Relaxed point defects in CsSn2P2Rb (Pmc21)

Each is one defect in a periodic cell, named by the atoms that it adds and removes. Nearby atoms may have rearranged, and its site needn't be the most stable one. Unless it was free, the lattice is the bulk crystal's, which may come from another functional.

P in place of one Rb atom (Cs8P17Rb7Sn16, charge -4), loosely relaxed in r2SCAN:
48
Lattice="-7.9771 0 8.0999 7.9771 0 8.0999 0 12.8312 0" pbc="T T T"
Cs 0.048 12.26 0.189
P 0.028 4.506 1.174
Sn -0.01 9.089 2.483
P -1.997 10.774 2.787
P 2 10.752 2.834
Rb -1.956 5.941 3.838
Rb 2.043 6.056 4.102
Cs 0.057 0.457 4.231
Cs 4.011 0.542 4.287
Cs -3.924 0.575 4.288
P -3.978 8.511 5.239
P -0.041 8.502 5.173
P 4.041 8.511 5.226
Sn -1.991 10.198 5.473
Sn 1.985 10.083 5.565
Sn 0.13 3.64 6.127
Sn -3.864 3.899 6.674
Sn 3.965 3.815 6.763
P 6.051 2.129 6.923
P -5.908 2.212 6.925
P 2.039 2.043 7.002
P -1.883 2.185 6.991
P 0.413 5.392 7.913
Rb 5.666 7.049 7.87
Rb -6.011 7.078 7.88
Rb -2.047 7.466 7.901
Cs 4.052 12.137 8.257
Cs 0.036 12.231 8.313
Cs -3.986 12.257 8.305
P -3.867 4.508 9.276
P 4.042 4.261 9.373
Sn 6.119 2.673 9.536
Sn -5.916 2.847 9.536
Sn 2.121 2.479 9.605
Sn -1.974 2.674 9.57
P 0.149 4.167 9.657
Sn -3.995 9.096 10.637
Sn 0.005 9.071 10.625
Sn 4.016 9.078 10.595
P 2.01 10.719 10.933
P -1.98 10.769 10.917
Rb 2.072 6.098 11.644
Rb -1.93 5.951 11.921
Cs 0.046 0.552 12.358
P 0.021 8.466 13.375
Sn -1.942 10.16 13.631
Sn 2.005 10.152 13.648
Sn 0.034 3.875 14.745

P in place of one Rb atom (Cs8P17Rb7Sn16, charge -3, atomic moments summing to 0.3 μB), loosely relaxed in r2SCAN:
48
Lattice="-7.9771 0 8.0999 7.9771 0 8.0999 0 12.8312 0" pbc="T T T"
Cs 0.052 12.274 0.18
P 0.023 4.507 1.174
Sn -0.005 9.105 2.495
P -1.999 10.798 2.804
P 2.005 10.782 2.847
Rb -1.959 5.873 3.835
Rb 2.068 5.99 4.059
Cs 0.06 0.528 4.24
Cs -3.918 0.633 4.289
Cs 4.011 0.614 4.286
P -0.033 8.464 5.119
P -3.977 8.493 5.228
P 4.041 8.498 5.21
Sn -1.975 10.182 5.426
Sn 1.978 10.084 5.504
Sn 0.132 3.655 6.149
Sn -3.87 3.896 6.678
Sn 3.967 3.809 6.77
P 6.049 2.118 6.932
P -5.907 2.203 6.937
P 2.04 2.04 7.001
P -1.886 2.185 6.989
P 0.418 5.401 7.947
Rb -6.009 7.038 7.872
Rb 5.647 7.017 7.88
Rb -2.04 7.472 7.907
Cs 4.044 12.127 8.247
Cs 0.034 12.248 8.309
Cs -3.981 12.269 8.292
P -3.871 4.517 9.278
P 4.041 4.255 9.378
Sn 6.118 2.671 9.539
Sn -5.919 2.853 9.543
Sn 2.12 2.476 9.597
Sn -1.983 2.678 9.562
P 0.144 4.158 9.676
Sn -3.994 9.101 10.676
Sn -0.002 9.061 10.688
Sn 4.014 9.075 10.653
P -1.979 10.789 10.92
P 2.004 10.731 10.951
Rb 2.074 6.048 11.649
Rb -1.93 5.887 11.933
Cs 0.048 0.627 12.36
P 0.016 8.459 13.382
Sn -1.947 10.174 13.571
Sn 2.005 10.158 13.603
Sn 0.033 3.865 14.749

Cs in place of one P atom (Cs9P15Rb8Sn16, charge +2), loosely relaxed in r2SCAN:
48
Lattice="-7.9771 0 8.0999 7.9771 0 8.0999 0 12.8312 0" pbc="T T T"
Cs 0.012 12.068 0.097
Cs -0.003 5.653 2.174
Sn 0.009 9.24 2.39
P -2.03 10.824 2.84
P 2.025 10.838 2.86
Cs -3.98 0.788 4.063
Cs 3.985 0.75 4.093
Cs 0.003 0.567 4.343
Rb -2.462 5.682 4.486
Rb 2.481 5.699 4.466
P -0.004 8.15 4.84
P -4.006 8.483 5.217
P 4.01 8.494 5.237
Sn -1.839 9.999 5.358
Sn 1.831 9.998 5.376
Sn 0.013 3.809 6.634
P -5.964 1.996 6.834
P 5.973 1.973 6.851
P -2.076 2.198 6.946
P 2.077 2.174 6.968
Sn 4.134 3.83 6.973
Sn -4.13 3.856 6.967
Rb -5.859 7.23 7.681
Rb 5.844 7.259 7.706
Rb -2.004 7.213 7.982
Rb 1.979 7.171 7.95
Cs 3.949 11.944 8.085
Cs -3.941 11.993 8.086
Cs -0.005 12.319 8.291
P -0.013 4.593 9.188
Sn -6.166 2.446 9.366
Sn 6.178 2.443 9.375
Sn -1.964 2.783 9.522
Sn 1.949 2.793 9.53
P -4.239 4.269 9.6
P 4.25 4.261 9.606
Sn 0.016 9.097 10.6
Sn -4.062 9.033 10.735
Sn 4.028 9.041 10.722
P -2.036 10.735 10.833
P 2.035 10.768 10.874
Rb -1.929 5.831 11.888
Rb 1.948 5.849 11.871
Cs -0.003 0.585 12.285
P -0.002 8.373 13.187
Sn -1.931 10.162 13.407
Sn 1.942 10.153 13.439
Sn 0 3.654 15.075

Cs in place of one P atom (Cs9P15Rb8Sn16, charge -2, atomic moments summing to 0.8 μB), relaxed in r2SCAN:
48
Lattice="-7.9771 0 8.0999 7.9771 0 8.0999 0 12.8312 0" pbc="T T T"
Cs -0.024 12.346 0.246
Cs -0.043 4.63 1.558
Sn 0.01 8.835 2.498
P -1.95 10.557 2.739
P 1.937 10.585 2.734
Rb 2.26 5.885 4.148
Rb -2.263 5.883 4.157
Cs 0.003 0.664 4.267
Cs -4.048 0.454 4.388
Cs 4.061 0.466 4.44
P -0.002 8.295 5.199
P -4.01 8.549 5.301
P 3.991 8.545 5.288
Sn -1.87 10.103 5.405
Sn 1.863 10.104 5.409
Sn 0.019 3.848 6.664
Sn -4.076 3.86 6.681
Sn 4.104 3.876 6.721
P -2.041 2.192 6.935
P -6.036 2.179 7.035
P 2.076 2.188 6.983
P 6.056 2.19 7.014
Rb -5.904 7.172 7.714
Rb 5.87 7.227 7.759
Rb 1.986 7 7.924
Rb -2.011 7.065 7.936
Cs -3.941 11.941 8.15
Cs 3.937 11.896 8.154
Cs 0.007 12.429 8.319
P -0.016 4.524 9.203
P -4.096 4.522 9.299
P 4.159 4.521 9.327
Sn -2.051 2.826 9.531
Sn 5.377 2.204 9.606
Sn -5.383 2.289 9.611
Sn 2.2 2.737 9.589
Sn 0.003 9.029 10.553
Sn -3.983 8.967 10.714
Sn 3.938 8.966 10.73
P -2.003 10.695 10.869
P 1.981 10.715 10.892
Rb 1.945 5.786 11.823
Rb -1.948 5.831 11.859
Cs 0.002 0.626 12.302
P 0.003 8.365 13.229
Sn -1.879 10.146 13.501
Sn 1.869 10.16 13.523
Sn 0.011 3.802 14.338

Cs in place of one P atom (Cs9P15Rb8Sn16, charge -4), relaxed in r2SCAN:
48
Lattice="-7.9771 0 8.0999 7.9771 0 8.0999 0 12.8312 0" pbc="T T T"
Cs 0.007 12.374 0.277
Cs 0.005 4.605 1.52
Sn 0.004 8.821 2.425
P -1.935 10.542 2.732
P 1.928 10.552 2.744
Rb -2.247 5.912 4.137
Rb 2.255 5.892 4.135
Cs -0.003 0.691 4.268
Cs -4.046 0.43 4.404
Cs 4.043 0.438 4.395
P 0.001 8.291 5.22
P -4.006 8.579 5.302
P 3.991 8.573 5.317
Sn -1.837 10.101 5.458
Sn 1.833 10.106 5.468
Sn -4.078 3.884 6.696
Sn 0.01 3.85 6.678
Sn 4.109 3.881 6.702
P -6.044 2.223 7.018
P -2.065 2.185 6.972
P 2.083 2.189 6.982
P 6.055 2.2 7.027
Rb -5.894 7.172 7.712
Rb 5.879 7.194 7.745
Rb -2.015 7.037 7.926
Rb 2.006 7.037 7.917
Cs -3.944 11.894 8.147
Cs 3.949 11.91 8.134
Cs -0.002 12.454 8.345
P 0.016 4.543 9.175
P -4.124 4.498 9.314
P 4.164 4.503 9.324
Sn -5.379 2.202 9.621
Sn 5.392 2.194 9.634
Sn -2.152 2.754 9.579
Sn 2.186 2.761 9.595
Sn -0.005 9.038 10.484
Sn -3.968 8.967 10.715
Sn 3.95 8.974 10.701
P -1.993 10.692 10.887
P 1.977 10.702 10.875
Rb -1.935 5.829 11.803
Rb 1.937 5.823 11.804
Cs 0.005 0.655 12.294
P -0.001 8.374 13.24
Sn -1.855 10.153 13.565
Sn 1.845 10.159 13.557
Sn -0.011 3.834 14.294

Cs in place of one P atom (Cs9P15Rb8Sn16, charge +1, atomic moments summing to 0.4 μB), loosely relaxed in r2SCAN:
48
Lattice="-7.9771 0 8.0999 7.9771 0 8.0999 0 12.8312 0" pbc="T T T"
Cs 0.005 12.182 0.128
Cs 0.015 5.47 2.125
Sn 0.007 9.2 2.412
P -2.022 10.794 2.864
P 2.018 10.809 2.876
Cs 3.98 0.739 4.103
Cs -3.972 0.76 4.071
Cs 0.003 0.61 4.279
Rb -2.475 5.697 4.413
Rb 2.483 5.681 4.429
P -0.003 8.149 4.884
P -4.027 8.47 5.2
P 4.024 8.459 5.195
Sn -1.86 9.983 5.389
Sn 1.864 9.977 5.395
Sn 0 3.855 6.642
P -5.95 2.007 6.79
P 5.972 2.004 6.816
P -2.052 2.204 6.911
P 2.058 2.211 6.908
Sn -4.109 3.857 6.923
Sn 4.13 3.855 6.943
Rb -5.859 7.197 7.699
Rb 5.841 7.223 7.725
Rb -2.015 7.126 7.972
Rb 1.988 7.118 7.957
Cs -3.948 12.064 8.13
Cs 3.958 12.07 8.142
Cs 0.002 12.336 8.293
P -0.009 4.584 9.211
Sn -6.057 2.508 9.357
Sn 6.075 2.519 9.381
Sn -1.957 2.796 9.507
Sn 1.939 2.795 9.506
P -4.149 4.34 9.542
P 4.138 4.326 9.559
Sn 0.001 9.084 10.602
Sn -4.038 9.038 10.701
Sn 4.016 9.036 10.703
P -2.024 10.743 10.895
P 2.02 10.751 10.908
Rb -1.909 5.751 11.945
Rb 1.918 5.776 11.922
Cs 0 0.601 12.308
P -0.003 8.366 13.192
Sn -1.939 10.144 13.467
Sn 1.933 10.149 13.479
Sn 0.012 3.651 15.095

Cs in place of one P atom (Cs9P15Rb8Sn16, charge -1, atomic moments summing to 0.5 μB), relaxed in r2SCAN:
48
Lattice="-7.9771 0 8.0999 7.9771 0 8.0999 0 12.8312 0" pbc="T T T"
Cs -0.009 12.321 0.238
Cs -0.025 4.639 1.596
Sn 0.017 8.854 2.525
P 1.946 10.61 2.739
P -1.95 10.581 2.756
Rb -2.268 5.875 4.156
Rb 2.273 5.873 4.159
Cs 0.006 0.652 4.267
Cs -4.058 0.464 4.407
Cs 4.06 0.475 4.434
P 0.001 8.281 5.174
P -4.009 8.518 5.281
P 3.993 8.536 5.263
Sn -1.883 10.085 5.391
Sn 1.873 10.096 5.385
Sn 0.01 3.842 6.661
Sn -4.069 3.86 6.689
Sn 4.106 3.87 6.708
P -2.042 2.185 6.947
P -6.048 2.193 7.034
P 2.065 2.194 6.973
P 6.047 2.169 7.021
Rb -5.905 7.17 7.709
Rb 5.882 7.239 7.743
Rb 1.99 7 7.914
Rb -1.996 7.054 7.934
Cs -3.937 11.936 8.16
Cs 3.934 11.904 8.176
Cs 0.002 12.413 8.317
P -0.005 4.507 9.219
P -4.09 4.529 9.301
P 4.152 4.533 9.312
Sn -2.054 2.812 9.543
Sn 5.37 2.238 9.604
Sn -5.37 2.29 9.591
Sn 2.167 2.769 9.567
Sn 0.005 9.044 10.58
Sn -3.986 8.974 10.7
Sn 3.942 8.979 10.731
P -2.008 10.711 10.872
P 1.986 10.732 10.913
Rb 1.957 5.78 11.843
Rb -1.959 5.829 11.856
Cs -0.002 0.625 12.314
P 0.002 8.35 13.202
Sn -1.885 10.138 13.473
Sn 1.884 10.139 13.515
Sn -0.019 3.801 14.366

Cs in place of one P atom (Cs9P15Rb8Sn16, charge -3, atomic moments summing to 0.4 μB), relaxed in r2SCAN:
48
Lattice="-7.9771 0 8.0999 7.9771 0 8.0999 0 12.8312 0" pbc="T T T"
Cs 0.013 12.349 0.261
Cs 0.015 4.613 1.547
Sn 0.013 8.825 2.468
P -1.938 10.547 2.738
P 1.936 10.562 2.744
Rb -2.248 5.925 4.136
Rb 2.267 5.901 4.142
Cs -0.003 0.678 4.27
Cs -4.042 0.425 4.409
Cs 4.036 0.434 4.389
P 0.002 8.301 5.219
P -4.009 8.563 5.299
P 3.99 8.571 5.316
Sn -1.857 10.103 5.438
Sn 1.846 10.115 5.452
Sn -4.059 3.877 6.698
Sn 0.005 3.853 6.67
Sn 4.097 3.869 6.689
P -6.04 2.214 7.006
P -2.054 2.182 6.966
P 2.067 2.191 6.966
P 6.044 2.179 7.021
Rb -5.882 7.186 7.724
Rb 5.879 7.221 7.751
Rb -2.001 7.044 7.933
Rb 2.007 7.038 7.917
Cs 3.94 11.913 8.15
Cs -3.944 11.896 8.154
Cs -0.009 12.44 8.33
P 0.015 4.529 9.187
P -4.123 4.508 9.311
P 4.158 4.514 9.305
Sn -5.375 2.213 9.597
Sn 5.391 2.221 9.622
Sn -2.142 2.768 9.571
Sn 2.159 2.791 9.566
Sn -0.001 9.033 10.517
Sn -3.974 8.96 10.713
Sn 3.947 8.97 10.707
P -1.998 10.688 10.88
P 1.98 10.704 10.889
Rb -1.944 5.837 11.812
Rb 1.954 5.821 11.827
Cs -0.001 0.621 12.31
P 0 8.364 13.235
Sn -1.864 10.152 13.534
Sn 1.857 10.153 13.553
Sn -0.022 3.806 14.323

Cs in place of one Sn atom (Cs9P16Rb8Sn15, charge -1), loosely relaxed in r2SCAN:
48
Lattice="-7.9771 0 8.0999 7.9771 0 8.0999 0 12.8312 0" pbc="T T T"
Cs 0.002 12.281 0.337
P -0.005 4.677 1.064
Cs 0.012 8.568 1.907
P -2.147 10.95 2.897
P 2.148 10.965 2.898
Rb -2.065 5.734 3.974
Rb 2.076 5.729 3.972
Cs 0.007 0.524 4.314
Cs -4.032 0.74 4.261
Cs 4.051 0.703 4.294
P -3.966 8.394 5.205
P 3.966 8.4 5.206
P 0.007 8.196 5.28
Sn -1.843 10.038 5.343
Sn 1.85 10.048 5.346
Sn -0.002 3.734 6.629
Sn -3.955 3.737 6.733
Sn 3.968 3.747 6.74
P -1.989 2.04 7.036
P 1.994 2.049 7.021
P -5.988 2.106 7.095
P 5.989 2.101 7.089
Rb -5.788 6.824 7.598
Rb 5.779 6.848 7.622
Rb 1.986 7.197 7.941
Rb -1.993 7.224 7.953
Cs -3.943 12.09 8.26
Cs 0.007 12.147 8.302
Cs 3.949 12.087 8.264
P -0.002 4.522 9.189
P -3.941 4.487 9.299
P 3.947 4.471 9.312
Sn -1.94 2.779 9.589
Sn 1.931 2.774 9.576
Sn -6.042 2.906 9.631
Sn 6.05 2.896 9.628
Sn -4.06 9.132 10.728
Sn 4.057 9.121 10.726
Sn 0.004 9.011 10.816
P -1.956 10.71 10.975
P 1.965 10.71 10.976
Rb -1.977 5.914 11.83
Rb 1.987 5.912 11.823
Cs 0.013 0.523 12.461
P 0.005 8.387 13.453
Sn -2.022 10.094 13.568
Sn 2.035 10.098 13.569
Sn 0.001 3.763 14.712

Rb in place of one P atom (Cs8P15Rb9Sn16, charge +2), loosely relaxed in r2SCAN:
48
Lattice="-7.9771 0 8.0999 7.9771 0 8.0999 0 12.8312 0" pbc="T T T"
Cs 0.011 12.088 0.108
Rb 0.023 5.508 2.189
Sn 0.01 9.087 2.387
P -2.007 10.719 2.786
P 2.001 10.739 2.805
Cs -3.979 0.691 4.069
Cs 3.981 0.671 4.098
Cs 0.001 0.542 4.298
Rb -2.454 5.735 4.384
Rb 2.482 5.774 4.393
P -0.002 8.108 4.886
P -4.013 8.49 5.269
P 4.017 8.527 5.301
Sn -1.824 9.984 5.336
Sn 1.806 9.995 5.354
Sn 0.012 3.768 6.581
P -5.976 2.023 6.829
P 5.99 1.996 6.845
P -2.068 2.147 6.935
P 2.075 2.131 6.949
Sn -4.087 3.838 6.911
Sn 4.104 3.815 6.899
Rb -5.871 7.176 7.698
Rb 5.86 7.205 7.733
Rb 1.991 7.122 7.959
Rb -2.011 7.152 7.973
Cs -3.946 11.938 8.071
Cs 3.954 11.887 8.066
Cs 0 12.286 8.274
P -0.004 4.537 9.147
Sn -6.123 2.472 9.363
Sn 6.133 2.48 9.371
Sn -1.969 2.75 9.507
Sn 1.973 2.758 9.513
P -4.207 4.292 9.541
P 4.218 4.3 9.524
Sn 0.011 9.052 10.594
Sn 4 8.981 10.75
Sn -4.036 8.978 10.771
P -2.033 10.701 10.828
P 2.028 10.729 10.862
Rb -1.92 5.777 11.887
Rb 1.934 5.783 11.88
Cs 0.003 0.586 12.274
P 0 8.333 13.186
Sn 1.911 10.141 13.438
Sn -1.89 10.158 13.412
Sn -0.001 3.695 15.098

Rb in place of one P atom (Cs8P15Rb9Sn16, charge +1, atomic moments summing to 0.5 μB), relaxed in r2SCAN:
48
Lattice="-7.9771 0 8.0999 7.9771 0 8.0999 0 12.8312 0" pbc="T T T"
Cs 0.008 12.213 0.169
Rb 0.05 5.381 2.125
Sn 0.013 9.038 2.414
P -1.988 10.687 2.808
P 1.989 10.705 2.83
Cs -3.969 0.647 4.091
Cs 3.979 0.632 4.135
Cs 0.005 0.58 4.25
Rb -2.427 5.74 4.302
Rb 2.451 5.744 4.34
P 0.002 8.114 4.931
P -4.022 8.456 5.235
P 4.024 8.457 5.241
Sn -1.846 9.967 5.366
Sn 1.85 9.968 5.385
Sn 0.002 3.799 6.614
P -5.95 2.03 6.775
P 5.975 2.022 6.817
Sn -4.068 3.847 6.841
P -2.053 2.153 6.899
P 2.059 2.154 6.898
Sn 4.089 3.838 6.856
Rb -5.862 7.16 7.703
Rb 5.845 7.173 7.739
Rb -2.013 7.07 7.967
Rb 1.982 7.06 7.96
Cs -3.952 12.018 8.125
Cs 3.971 12.03 8.139
Cs 0.003 12.332 8.297
P -0.014 4.51 9.192
Sn -5.986 2.508 9.352
Sn 6.011 2.548 9.387
Sn -2.003 2.76 9.495
Sn 1.975 2.763 9.494
P -4.126 4.383 9.458
P 4.098 4.377 9.465
Sn -0.001 9.052 10.598
Sn -4.003 8.995 10.731
Sn 3.987 8.991 10.726
P -2.012 10.723 10.894
P 2.011 10.727 10.897
Rb -1.909 5.718 11.924
Rb 1.919 5.734 11.913
Cs 0.002 0.61 12.304
P -0.001 8.322 13.186
Sn -1.91 10.118 13.469
Sn 1.915 10.119 13.469
Sn 0.012 3.667 15.125

Rb in place of one P atom (Cs8P15Rb9Sn16, charge -1, atomic moments summing to 0.3 μB), loosely relaxed in r2SCAN:
48
Lattice="-7.9771 0 8.0999 7.9771 0 8.0999 0 12.8312 0" pbc="T T T"
Cs 0.007 12.333 0.153
P -0.143 4.322 1.112
Sn 0.069 8.932 2.636
P -1.986 10.563 2.8
P 1.957 10.715 2.814
Rb -2.012 5.799 3.847
Rb 1.991 5.759 3.87
Cs -0.221 0.47 4.068
Cs -4.06 0.644 4.261
P 0.064 8.465 5.341
P -3.984 8.399 5.358
P 3.96 8.608 5.404
Sn -1.982 10.097 5.457
Sn 1.938 10.275 5.497
Rb 2.507 1.671 6.178
Sn 4.607 4.374 6.628
Sn -3.955 3.746 6.692
P 5.783 2.007 6.844
P -5.942 2.073 6.979
P -1.937 2.081 7.021
Sn -0.007 3.856 7.084
Rb -6.031 6.892 7.899
Rb 2.011 6.935 7.858
Rb -2.035 7.18 8.004
Rb 6.047 7.35 8.056
Cs -3.995 12.096 8.161
Cs 4.119 11.801 8.291
Cs -0.069 12.163 8.407
P 3.865 4.384 9.201
P -4.047 4.449 9.277
Sn 5.808 2.633 9.44
Sn 1.732 2.845 9.42
Sn -6.024 2.706 9.511
Sn -2.101 2.75 9.616
P -0.198 4.575 9.591
Sn 0.216 8.873 10.682
Sn -4.127 8.919 10.787
Sn 3.913 8.921 10.816
P -1.934 10.399 10.762
P 2.022 10.727 11.016
Cs -3.678 0.147 11.905
Rb -2.056 6.108 11.941
Rb 2.007 5.675 12.035
Cs 0.061 0.732 12.423
P 0.073 8.336 13.37
Sn -1.829 10.105 13.446
Sn 1.975 10.095 13.662
Sn -0.301 3.845 14.687

Rb in place of one Sn atom (Cs8P16Rb9Sn15, charge -1), loosely relaxed in r2SCAN:
48
Lattice="-7.9771 0 8.0999 7.9771 0 8.0999 0 12.8312 0" pbc="T T T"
Cs 0.002 12.268 0.325
P -0.005 4.708 1.063
Rb 0.01 8.569 2.044
P -2.122 10.897 2.858
P 2.121 10.907 2.854
Rb -2.066 5.726 3.986
Rb 2.073 5.726 3.983
Cs 0.007 0.504 4.302
Cs -4.019 0.692 4.266
Cs 4.029 0.652 4.296
P -3.966 8.387 5.195
P 3.968 8.395 5.194
P 0.004 8.188 5.296
Sn -1.846 10.025 5.326
Sn 1.849 10.032 5.323
Sn -0.001 3.733 6.63
Sn -3.962 3.741 6.717
Sn 3.974 3.746 6.725
P -1.993 2.043 7.027
P 1.996 2.049 7.016
P -5.995 2.115 7.098
P 5.997 2.11 7.091
Rb -5.78 6.865 7.626
Rb 5.773 6.881 7.641
Rb 1.976 7.183 7.941
Rb -1.981 7.201 7.952
Cs -3.949 12.092 8.266
Cs 0.007 12.135 8.289
Cs 3.953 12.091 8.271
P 0 4.502 9.197
P -3.938 4.488 9.286
P 3.944 4.477 9.297
Sn -1.951 2.768 9.585
Sn 1.945 2.764 9.576
Sn -6.047 2.92 9.632
Sn 6.052 2.912 9.628
Sn -4.051 9.112 10.709
Sn 4.044 9.108 10.711
Sn 0.003 9.017 10.818
P -1.957 10.712 10.981
P 1.962 10.716 10.979
Rb -1.975 5.908 11.835
Rb 1.983 5.906 11.83
Cs 0.012 0.543 12.452
P 0.005 8.385 13.455
Sn -2.022 10.092 13.571
Sn 2.035 10.094 13.566
Sn 0.001 3.782 14.709

Sn in place of one P atom (Cs8P15Rb8Sn17, charge -1), relaxed in r2SCAN:
48
Lattice="-7.9771 0 8.0999 7.9771 0 8.0999 0 12.8312 0" pbc="T T T"
Cs 0 12.318 0.284
Sn 0.009 4.525 1.251
Sn -0.005 9.098 2.551
P -1.984 10.795 2.982
P 1.991 10.783 2.962
Rb -2.082 5.757 3.895
Rb 2.095 5.762 3.897
Cs 0.007 0.827 4.163
Cs -4.013 0.567 4.322
Cs 4.026 0.572 4.316
P -3.998 8.347 5.146
P 0.003 8.306 5.114
P 3.998 8.369 5.164
Sn -1.969 10.015 5.513
Sn 1.964 10.032 5.503
Sn -3.979 3.737 6.647
Sn 0.008 3.757 6.643
Sn 4.001 3.754 6.646
P -5.96 2.043 6.974
P -1.977 2.05 6.979
P 2.001 2.059 6.974
P 5.975 2.054 6.972
Rb -1.984 7.045 7.856
Rb -5.941 7.09 7.855
Rb 1.991 7.053 7.855
Rb 5.943 7.089 7.853
Cs -3.984 12.191 8.327
Cs 0.006 12.241 8.339
Cs 3.987 12.201 8.335
P -3.926 4.501 9.205
P 0.004 4.52 9.185
P 3.935 4.509 9.207
Sn -1.965 2.814 9.542
Sn 1.977 2.816 9.541
Sn -5.758 2.661 9.556
Sn 5.767 2.667 9.554
Sn -3.997 9.09 10.692
Sn -0.001 9.062 10.674
Sn 4 9.106 10.684
P -1.98 10.758 11.027
P 1.978 10.762 11.039
Rb -1.972 5.726 11.909
Rb 1.979 5.726 11.905
Cs 0.004 0.654 12.395
P -0.004 8.313 13.238
Sn -1.963 10.042 13.584
Sn 1.971 10.026 13.59
Sn 0.013 3.711 14.601

Sn in place of one Cs atom (Cs7P16Rb8Sn17, charge +1), relaxed in r2SCAN:
48
Lattice="-7.9771 0 8.0999 7.9771 0 8.0999 0 12.8312 0" pbc="T T T"
P -0.009 4.465 1.112
Sn 0.009 9.092 2.581
P -2.001 10.72 2.989
P 2.036 10.713 2.982
Rb -1.982 5.803 3.837
Rb 2.005 5.814 3.82
Cs -0.002 0.533 4.136
Cs -3.975 0.62 4.201
Cs 3.981 0.64 4.204
P 0.027 8.289 5.188
P -3.972 8.346 5.316
P 4.046 8.465 5.432
Sn -1.931 10.021 5.556
Sn 1.932 10.076 5.552
Sn 0.01 3.796 6.621
Sn -4.054 3.705 6.74
Sn 4.005 3.675 6.727
P -6.17 1.965 6.805
P 1.984 2.041 6.925
P 6.141 1.959 6.859
P -2.012 2.085 6.897
Rb -5.976 7.094 7.941
Rb 1.979 7.128 7.938
Rb -1.972 7.092 7.965
Rb 5.987 7.071 7.951
Cs -4.15 12.123 8.315
Cs 4.153 12.066 8.299
Cs -0.019 12.231 8.304
P 3.949 4.428 9.231
P -0.001 4.464 9.221
P -4.012 4.392 9.269
Sn -6.082 2.697 9.432
Sn -1.973 2.723 9.483
Sn 1.957 2.717 9.503
Sn 5.999 2.751 9.469
Sn 0.011 9.047 10.747
Sn 4.036 8.987 10.822
Sn -3.995 8.986 10.923
P -2.008 10.694 11.019
P 2.035 10.691 11.005
Rb -2.012 5.827 11.943
Rb 2.007 5.819 11.892
Cs 0.004 0.552 12.178
P 0.031 8.359 13.335
Sn -1.863 10.12 13.605
Sn 1.99 10.07 13.588
Sn -0.025 3.844 14.7
Sn -0.005 0.238 15.978

Sn in place of one Rb atom (Cs8P16Rb7Sn17, charge +1), loosely relaxed in r2SCAN:
48
Lattice="-7.9771 0 8.0999 7.9771 0 8.0999 0 12.8312 0" pbc="T T T"
Cs 0.005 12.095 0.146
P 0.024 4.526 1.19
Sn 0.094 9.001 2.495
P -2.09 10.53 2.593
P 1.962 10.816 2.951
Rb -2 5.765 3.87
Rb 2.001 5.831 3.995
Cs 4.013 0.632 4.229
Cs -0.027 0.651 4.242
Cs -3.971 0.582 4.255
P -0.049 8.334 5.068
P 4.009 8.343 5.075
P -3.994 8.384 5.182
Sn -1.979 10.087 5.201
Sn 1.98 9.958 5.525
Sn -3.986 3.809 6.714
Sn 3.997 3.849 6.724
Sn 0.043 3.867 6.758
P 2.006 2.151 6.942
P -5.971 2.09 6.985
P -1.975 2.138 7.017
P 6.01 2.137 7.001
Rb -1.841 7.129 7.838
Rb -5.967 7.021 7.895
Rb 5.844 7.168 7.852
Cs -4.003 12.101 8.211
Cs 0.003 12.169 8.212
Cs 3.975 12.214 8.22
Sn 2.019 6.614 8.599
P -3.97 4.52 9.295
P 3.834 4.636 9.337
P 0.216 4.64 9.373
Sn 2.026 2.741 9.542
Sn -1.932 2.895 9.508
Sn 5.966 2.9 9.494
Sn -5.969 2.776 9.557
Sn -4.089 9.057 10.605
Sn 3.797 8.908 10.684
Sn 0.064 8.968 10.69
P -1.975 10.657 10.796
P 1.97 10.717 10.914
Rb -1.986 5.775 11.976
Rb 1.993 5.747 12.179
Cs -0.008 0.584 12.396
P -0.034 8.393 13.289
Sn -2.045 10.101 13.389
Sn 1.979 10.061 13.503
Sn 0.036 3.822 14.804
